Relaxed structures: amorphous Sn51In23Hf17Zn9 oxide

A learned potential made each cell by melting and quenching, and DFT then relaxed it at 0 K.

A cell of the glass, with its volume free (Hf6In8O63Sn18Zn3), relaxed in r2SCAN+rVV10:
98
Lattice="10.9749 0 0 0 10.9749 0 0 0 10.9749" pbc="T T T"
In 6.095 7.015 0.108
O 7.943 10.464 0.202
O 4.754 10.931 0.215
O 2.195 6.233 0.308
O 2.158 9.278 0.341
O 10.779 0.357 0.519
O 3.261 3.662 0.726
O 10.262 5.429 0.716
In 0.138 9.341 0.756
O 8.55 2.596 1.048
Zn 8.627 4.501 1.306
O 7.25 7.913 1.533
O 3.41 1.379 1.632
Hf 3.127 7.799 1.576
Sn 0.911 5.66 1.838
O 1.053 7.795 1.973
O 0.78 3.712 2.198
Sn 8.009 9.806 2.206
Sn 4.601 10.851 2.225
O 9.776 8.954 2.304
O 5.029 6.585 2.384
O 6.521 0.266 2.455
Sn 2.323 2.657 2.645
O 3.554 9.316 2.85
In 7.876 1.963 2.945
O 2.581 6.191 2.929
O 8.123 5.3 3.004
Sn 6.889 6.884 3.269
O 8.978 0.284 3.399
O 10.817 6.007 3.558
O 3.697 3.484 3.816
In 10.937 8.093 3.767
O 1.465 1.271 3.868
O 9.567 2.886 3.882
Sn 4.073 5.427 3.925
O 7.359 8.731 3.889
O 4.211 0.591 4.081
O 6.622 2.794 4.48
Sn 9.634 4.735 4.47
O 5.877 5.78 4.745
In 10.429 1.159 4.79
O 0.958 9.562 4.815
Hf 2.53 10.797 5.037
Sn 5.073 1.764 5.414
Zn 8.315 9.19 5.499
O 9.924 8.034 5.574
O 3.222 5.879 5.713
O 8.276 5.371 5.76
Sn 6.694 4.247 6.003
O 3.551 9.202 5.978
O 6.436 0.452 6.055
O 10.804 4.788 6.15
O 9.337 10.707 6.131
O 4.798 3.548 6.212
O 0.914 0.475 6.373
O 6.867 8.369 6.434
O 3.424 1.051 6.496
O 9.61 2.286 6.617
Hf 0.185 9.55 6.852
Sn 3.114 7.435 6.982
O 1.175 7.741 7.009
In 5.407 9.793 7.011
O 1.496 3.007 7.13
In 3.107 4.233 7.142
In 10.32 6.617 7.055
Sn 8.154 1.011 7.285
O 7.063 2.78 7.524
O 6.212 5.171 7.796
Sn 10.575 3.569 7.868
Sn 6.726 7.092 7.882
O 4.787 7.836 7.98
O 9.764 8.82 8.039
Sn 1.856 1.227 8.065
O 8.594 6.346 8.235
O 1.697 10.087 8.343
O 2.881 5.897 8.387
O 7.176 10.511 8.359
O 4.646 10.654 8.692
O 10.941 5.388 8.799
O 9.297 0.524 9.028
O 3.58 3.348 9.093
O 0.358 2.26 9.272
O 8.93 3.414 9.323
Hf 6.926 3.895 9.36
Sn 8.609 9.501 9.496
O 7.073 8.105 9.569
O 2.646 0.935 9.883
Sn 3.311 9.896 9.878
Zn 6.308 0.219 10.021
Sn 9.54 6.213 10.027
O 6.04 2.285 10.201
Sn 3.347 5.076 10.179
O 5.328 5.232 10.314
O 9.814 8.153 10.539
Hf 9.813 1.704 10.551
Hf 4.041 2.083 10.698
O 7.766 5.411 10.694
O 4.322 8.135 10.943

A cell of the glass, with its volume free (Hf6In8O63Sn18Zn3), relaxed in r2SCAN+rVV10:
98
Lattice="10.7477 0 0 0 10.7477 0 0 0 10.7477" pbc="T T T"
O 2.021 8.548 0.07
O 0.721 5.875 0.295
O 4.477 7.434 0.293
Zn 3.856 9.254 0.271
O 2.893 0.314 0.46
O 10.146 1.966 0.514
O 3.464 5.101 0.483
O 7.088 8.204 0.495
In 0.863 0.497 1.118
O 7.349 2.795 1.254
O 8.202 10.315 1.344
O 5.342 10.365 1.299
Sn 2.684 3.589 1.449
Sn 8.851 8.267 1.477
O 4.449 2.523 1.628
Sn 8.73 1.577 1.95
Sn 0.745 6.487 2.224
In 4.322 6.665 2.225
Sn 3.764 0.747 2.298
In 5.982 3.946 2.272
O 9.507 6.073 2.33
O 1.945 1.944 2.406
O 10.64 8.428 2.454
O 6.304 6.109 2.555
O 10.367 0.384 2.816
O 1.426 4.595 2.861
O 9.67 3.141 2.967
O 3.983 4.653 2.999
O 2.475 7.214 3.029
O 2.589 9.993 2.993
In 6.471 10.107 3.075
O 7.795 8.519 3.246
O 7.775 0.906 3.688
O 5.001 8.349 3.74
O 4.988 0.701 3.862
Sn 9.027 4.798 3.93
O 7.168 3.917 4.05
In 0.32 2.136 4.081
Hf 10.508 9.558 4.237
Sn 6.678 7.18 4.35
Sn 2.782 4.232 4.57
Sn 3.064 8.791 4.572
O 8.416 6.424 4.88
O 1.072 8.26 5.12
O 0.585 0.337 5.186
O 4.444 3.188 5.16
O 1.806 2.706 5.329
O 10.533 4.803 5.335
O 5.456 5.869 5.396
O 8.894 9.736 5.389
O 9.344 2.33 5.594
Hf 7.941 0.92 5.729
O 3.119 10.534 5.748
Sn 4.595 1.23 5.809
O 2.568 5.761 5.814
Sn 6.236 4.016 5.875
O 6.015 10.459 6.159
O 6.428 2.094 6.334
O 6.991 7.986 6.382
O 3.952 8.121 6.386
In 0.633 6.499 6.474
O 7.993 4.515 6.703
Sn 1.565 0.652 6.907
Sn 4.193 6.171 7.021
Sn 9.8 3.591 7.097
Zn 7.885 6.352 7.148
O 3.397 1.686 7.444
Sn 8.901 9.195 7.351
O 9.581 7.315 7.472
Hf 5.577 9.014 7.494
O 0.122 9.722 7.502
O 8.674 0.463 7.583
O 5.223 4.468 7.607
O 0.314 1.965 7.88
O 0.077 5.021 8
O 5.3 7.191 8.408
O 1.142 7.271 8.548
O 3.14 5.442 8.575
O 2.333 10.444 8.576
O 7.342 9.122 8.672
O 8.849 3.148 8.879
Sn 9.61 1.351 9.302
O 8.137 6.007 9.297
Sn 0.919 9.134 9.252
O 5.017 10.095 9.341
Hf 3.685 1.078 9.401
O 5.294 2.239 9.357
Hf 4.371 4.038 9.483
Hf 10.07 6.257 9.453
O 7.721 1.03 10.003
Zn 7.149 2.981 9.996
In 2.549 6.644 10.124
O 10.639 10.553 10.146
O 2.798 2.802 10.172
In 6.346 6.62 10.157
O 9.846 8.034 10.429
Sn 6.826 10.11 10.468
O 5.951 4.616 10.599

A cell of the glass, with its volume free (Hf6In8O63Sn18Zn3), relaxed in r2SCAN+rVV10:
98
Lattice="10.8188 0 0 0 10.8188 0 0 0 10.8188" pbc="T T T"
In 9.629 3.078 0.13
Hf 5.843 2.497 0.215
O 7.676 3.31 0.213
O 5.595 4.683 0.199
Hf 9.371 8.504 0.317
Sn 2.995 9.46 0.346
Hf 7.468 5.422 0.442
Sn 2.237 2.667 0.473
In 4.546 6.562 0.625
O 7.546 9.355 0.694
O 2.311 0.529 0.872
O 4.97 8.736 0.967
O 5.31 0.584 1.118
O 0.291 2.138 1.116
O 4.018 2.899 1.2
O 1.673 4.533 1.322
O 10.655 9.667 1.356
O 6.411 6.664 1.652
O 8.656 4.737 1.99
O 8.8 7.62 2.121
O 2.437 8.795 2.165
O 6.34 2.577 2.324
O 0.574 6.773 2.262
Hf 6.849 8.47 2.44
O 3.712 6.068 2.622
In 4.475 3.794 2.996
Sn 0.519 8.761 3.015
Sn 5.667 0.695 3.103
O 7.414 10.513 3.138
Zn 0.177 2.582 3.217
Sn 1.846 5.388 3.236
O 9.121 2.147 3.339
Sn 9.628 6.033 3.279
Sn 7.675 3.538 3.559
O 0.112 4.489 3.678
O 5.187 9.449 3.749
O 6.017 4.649 3.934
In 3.498 8.069 3.866
O 4.284 1.728 3.995
O 1.297 1.34 4.148
O 10.144 10.131 4.134
O 2.766 3.829 4.16
O 7.165 7.81 4.354
O 10.271 7.505 4.461
O 1.783 9.18 4.548
Sn 8.617 0.572 4.56
O 8.428 5.119 4.647
O 6.983 1.853 4.79
O 2.251 6.532 4.917
Sn 2.732 2.113 5.273
In 6.577 5.938 5.45
Sn 0.793 10.62 5.518
O 4.668 7.444 5.694
Sn 6.093 9.037 5.745
O 7.928 10.031 5.949
O 10.09 1.223 5.956
In 9.13 8.29 5.965
O 2.361 0.475 6.52
O 5.249 10.625 6.601
In 6.068 2.096 6.683
O 4.048 2.488 6.718
O 6.333 4.309 6.787
Sn 2.922 6.667 6.804
O 7.156 7.497 6.838
O 1.399 3.053 6.862
O 10.716 9.495 6.92
O 9.668 4.41 7.178
Sn 10.262 2.6 7.349
O 2.574 8.518 7.41
O 7.984 1.765 7.456
O 3.788 5.039 7.521
O 9.75 7.357 7.735
Zn 3.606 10.222 7.653
Sn 2.92 3.216 8.24
O 1.442 6.376 8.309
Hf 0.733 8.348 8.399
Sn 5.599 4.856 8.573
Sn 9.324 5.69 8.618
Sn 8.286 0.301 8.718
Zn 6.947 7.655 8.764
O 6.977 9.564 8.778
O 4.972 2.976 9.109
O 7.555 4.917 9.137
O 9.957 1.744 9.221
O 5.354 6.71 9.314
O 1.966 1.879 9.439
O 9.652 9.971 9.642
O 4.181 10.089 9.568
O 1.565 9.636 9.691
O 2.55 4.34 9.859
O 6.918 1.012 10.022
O 10.339 4.833 10.127
O 8.294 6.982 10.156
O 0.046 7.451 10.198
Hf 1.385 5.896 10.491
Sn 5.947 10.076 10.495
In 0.49 0.346 10.562
O 2.773 7.318 10.727

A cell of the glass, with its volume free (Hf6In8O64Sn18Zn4), relaxed in r2SCAN+rVV10:
100
Lattice="10.7884 0 0 0 10.7884 0 0 0 10.7884" pbc="T T T"
O 3.446 4.829 0.372
Sn 5.539 8.41 0.353
O 0.83 6.689 0.517
O 9.818 10.777 0.472
In 8.128 5.548 0.718
O 1.392 9.458 0.673
O 0.893 2.644 0.834
O 7.237 9.462 1.029
In 4.398 0.472 1.088
Sn 0.872 0.616 1.088
O 6.192 6.737 1.103
O 9.231 7.42 1.337
Sn 8.076 0.68 1.461
Sn 5.179 4.96 1.465
O 9.825 4.778 1.813
O 4.495 9.226 1.918
O 6.113 0.912 2.018
O 2.723 1.141 2.007
Zn 0.738 3.666 2.366
Sn 0.239 6.429 2.476
O 7.027 4.933 2.578
Sn 8.232 8.603 2.609
O 1.865 5.244 2.786
O 8.033 2.157 3.03
O 4.657 3.689 3.01
O 4.287 6.327 3.043
O 8.799 10.441 3.055
O 0.521 0.434 3.225
O 1.543 7.905 3.163
Sn 3.527 8.249 3.313
Zn 8.682 4.08 3.426
Sn 6.032 2.071 3.634
O 9.87 7.977 3.749
Sn 2.372 1.245 4.043
O 6.967 8.021 3.959
O 1.711 3.142 4.059
O 10.369 5.492 4.209
In 6.238 6.089 4.191
Sn 0.501 9.388 4.246
O 2.582 9.943 4.168
Hf 3.225 4.782 4.264
O 4.348 1.301 4.4
O 9.817 2.801 4.573
O 6.923 0.435 4.838
Hf 8.853 1.006 4.874
O 7.856 5.254 5.143
O 4.467 8.552 5.055
Zn 6.264 9.466 5.208
O 6.463 3.05 5.321
Zn 9.222 6.646 5.251
Sn 0.23 4.085 5.483
O 4.694 5.882 5.581
O 9.944 10.202 5.558
O 1.865 5.367 5.787
O 3.647 3.519 5.877
O 2.103 0.81 6.036
O 1.281 8.7 6.056
Hf 3.161 9.736 6.26
In 4.894 2.023 6.475
O 4.853 0.028 6.795
O 8.588 1.779 6.777
Hf 7.611 3.904 6.79
O 9.61 4.622 6.896
O 9.496 7.469 6.903
O 6.679 8.371 6.888
O 1.062 3.101 6.963
Sn 5.099 6.863 7.29
Sn 2.663 4.35 7.424
Sn 10.644 9.017 7.453
O 6.834 5.784 7.65
O 4.011 8.472 7.751
O 5.867 3.2 7.881
Hf 1.415 1.377 8.035
O 2.374 10.328 8.047
O 10.537 0.113 8.104
Sn 8.03 7.306 8.316
In 5.858 9.854 8.312
O 3.72 5.787 8.388
O 3.04 2.661 8.51
Hf 8.96 1.31 8.751
O 8.225 3.346 8.758
O 6.958 0.706 8.901
In 10.137 4.374 8.915
O 1.089 8.18 9.012
O 9.14 8.882 9.019
O 10.676 2.352 9.14
O 1.383 4.887 9.063
O 6.354 7.996 9.352
O 9.023 6.058 9.646
Sn 6.415 2.669 9.736
Sn 2.61 9.443 9.78
O 2.058 0.781 10.137
Sn 2.396 6.236 10.107
O 4.619 10.053 10.149
In 2.736 2.878 10.586
O 3.558 7.763 10.555
In 10.422 8.438 10.65
O 8.069 1.96 10.767
O 4.735 2.234 10.782
O 6.455 4.389 10.787

A cell of the glass, with its volume free (Hf6In8O63Sn18Zn3), relaxed in r2SCAN+rVV10:
98
Lattice="10.6151 0 0 0 10.6151 0 0 0 10.6151" pbc="T T T"
O 1.369 8.085 0.115
O 4.984 8.247 0.13
O 6.578 1.478 0.24
O 4.023 2.389 0.239
Hf 2.819 4.145 0.236
Sn 8.339 4.424 0.193
O 4.552 5.486 0.435
In 2.483 0.835 1.077
Hf 8.489 0.928 1.195
O 7.337 9.664 1.217
O 10.37 10.358 1.229
Sn 0.557 6.44 1.296
O 1.759 2.752 1.357
O 10.032 4.697 1.438
O 4.501 0.198 1.524
O 9.303 7.328 1.497
Sn 5.525 9.133 1.791
Sn 5.345 1.953 1.93
O 7.293 4.294 1.924
O 2.171 5.264 1.891
Sn 5.599 5.42 2.165
O 6.603 7.213 2.279
O 4.623 3.721 2.4
O 9.591 2.206 2.518
O 7.155 1.598 2.721
O 1.191 7.707 2.732
O 2.14 10.307 2.777
Hf 0.775 3.491 2.984
Sn 0.348 9.508 3.025
O 8.95 9.371 3.324
Sn 8.472 7.32 3.363
O 4.472 8.724 3.357
Hf 8.219 3.26 3.617
O 0.572 5.376 3.855
In 2.522 6.083 3.948
O 4.696 1.479 3.968
O 1.142 1.739 4.042
O 4.748 5.96 3.969
O 8.422 5.423 4.101
O 2.488 3.804 4.254
Zn 3.094 9.626 4.353
Zn 5.46 7.761 4.593
O 6.62 3.562 4.829
Sn 2.961 1.972 4.943
O 9.869 3.466 4.85
O 10.062 7.433 4.877
O 7.323 7.88 4.933
Zn 7.989 10.005 4.862
O 0.386 10.113 5.044
O 8.19 1.44 5.1
O 2.425 7.91 5.168
Hf 6.108 1.705 5.512
Sn 10.004 5.429 5.476
In 10.344 1.535 5.624
O 6.196 10.331 5.609
In 5.227 4.795 5.723
O 3.238 0.146 5.98
O 3.298 5.486 6.241
O 4.418 2.853 6.259
Sn 0.074 8.631 6.343
O 5.076 7.932 6.486
O 8.817 9.464 6.669
O 1.684 2.026 6.793
Sn 3.185 7.353 6.942
In 7.34 7.529 7.011
O 0.554 4.753 7.064
O 9.162 6.474 7.103
O 6.262 5.691 7.342
In 5.111 9.912 7.325
In 2.544 3.909 7.378
O 1.186 7.323 7.471
O 9.511 1.695 7.606
O 6.625 1.471 7.683
O 0.641 9.844 7.872
Sn 8.163 0.189 8.034
O 3.246 9.098 8.039
Hf 2.307 0.447 8.052
O 6.858 9.139 8.411
O 4.242 0.899 8.484
Sn 10.593 6.116 8.576
O 4.205 3.978 8.827
O 3.785 6.682 8.813
Sn 10.44 2.691 9.12
O 9.485 4.518 9.143
O 1.732 3.347 9.23
Sn 5.536 5.53 9.235
Sn 5.455 2.261 9.338
O 9.747 7.88 9.391
O 0.831 1.031 9.561
O 6.667 3.865 9.67
O 8.872 10.4 9.845
Sn 0.225 9.645 9.943
Sn 3.206 8.261 9.972
O 1.263 5.655 10.107
O 7.288 6.256 10.135
O 2.507 10.167 10.083
O 9.034 2.448 10.548
In 7.975 8.177 10.519

A cell of the glass, with its volume free (Hf6In8O63Sn18Zn3), relaxed in r2SCAN+rVV10:
98
Lattice="10.8942 0 0 0 10.8942 0 0 0 10.8942" pbc="T T T"
O 1.216 6.142 0.071
Sn 4.552 5.075 0.192
Zn 10.827 0.889 0.256
Sn 7.521 1.48 0.299
In 8.564 6.112 0.409
Sn 2.522 7.639 0.369
O 6.844 8.723 0.492
O 3.671 9.273 0.498
Hf 0.856 4.218 0.743
O 6.604 5.578 0.895
O 9.54 7.949 0.916
O 8.511 10.625 1.179
O 3.18 1.086 1.398
O 4.914 3.42 1.399
O 5.998 0.759 1.523
O 3.868 6.475 1.486
O 7.957 3.13 1.76
O 0.443 0.054 1.857
O 9.893 5.514 2.019
O 1.521 8.238 2
Zn 2.208 10.238 2.072
Sn 6.811 9.89 2.22
O 0.133 3.044 2.338
Sn 6.387 4.26 2.452
O 1.782 5.05 2.484
Sn 10.642 7.407 2.568
Hf 4.41 1.588 2.951
In 9.724 10.806 3.058
Sn 9.299 3.745 3.171
O 5.457 8.883 3.186
In 3.339 6.215 3.443
O 9.378 8.692 3.457
O 6.01 2.729 3.782
O 5.18 5.287 3.808
O 2.99 10.734 3.836
O 7.735 10.807 3.757
O 3.173 2.828 3.901
Sn 1.348 3.726 3.934
O 7.758 4.897 3.888
O 9.01 2.059 4.363
O 0.573 7.238 4.443
O 5.252 0.5 4.501
O 10.481 4.486 4.619
O 3.33 7.761 4.814
Hf 4.634 9.419 4.93
O 10.774 10.6 4.932
Sn 7.026 1.412 5.026
O 0.836 2.104 5.041
O 2.312 5.07 5.237
Sn 6.32 4.802 5.394
In 10.054 8.612 5.449
Sn 1.921 0.442 5.466
Zn 3.371 3.477 5.876
Sn 10.068 1.434 6.086
O 9.11 6.921 6.082
Hf 1.839 6.979 6.092
O 7.152 3.171 6.225
O 6.088 9.354 6.241
O 8.28 0.545 6.468
In 9.797 4.952 6.497
O 6.263 6.461 6.477
O 3.178 10.047 6.505
O 3.059 1.755 6.567
O 4.798 4.358 6.75
O 0.702 8.552 6.96
O 0.629 0.486 7.201
O 5.808 1.098 7.158
O 10.043 2.982 7.319
O 3.232 6.98 7.429
O 0.608 5.799 7.509
In 7.902 7.115 7.718
Sn 6.953 10.403 7.746
Sn 3.949 0.498 7.881
O 8.335 5.016 8.022
Sn 4.889 6.234 7.992
In 5.914 3.047 8.12
O 8.423 9.134 8.167
Sn 0.993 9.889 8.488
O 5.125 9.988 8.793
O 6.241 7.451 8.952
In 9.093 3.342 9.14
O 4.326 2.047 9.167
O 2.435 0.195 9.273
O 5.237 4.743 9.257
Sn 0.182 6.528 9.287
O 9.213 7.252 9.506
O 1.371 8.198 9.56
O 7.509 0 9.708
O 7.122 2.853 9.766
O 10.474 10.261 9.847
O 4.009 6.931 9.978
Sn 5.206 8.638 10.248
O 10.171 4.814 10.268
Hf 8.794 9.304 10.296
Hf 2.9 1.937 10.555
O 0.996 2.432 10.599
O 9.37 1.983 10.676
O 2.814 4.008 10.861
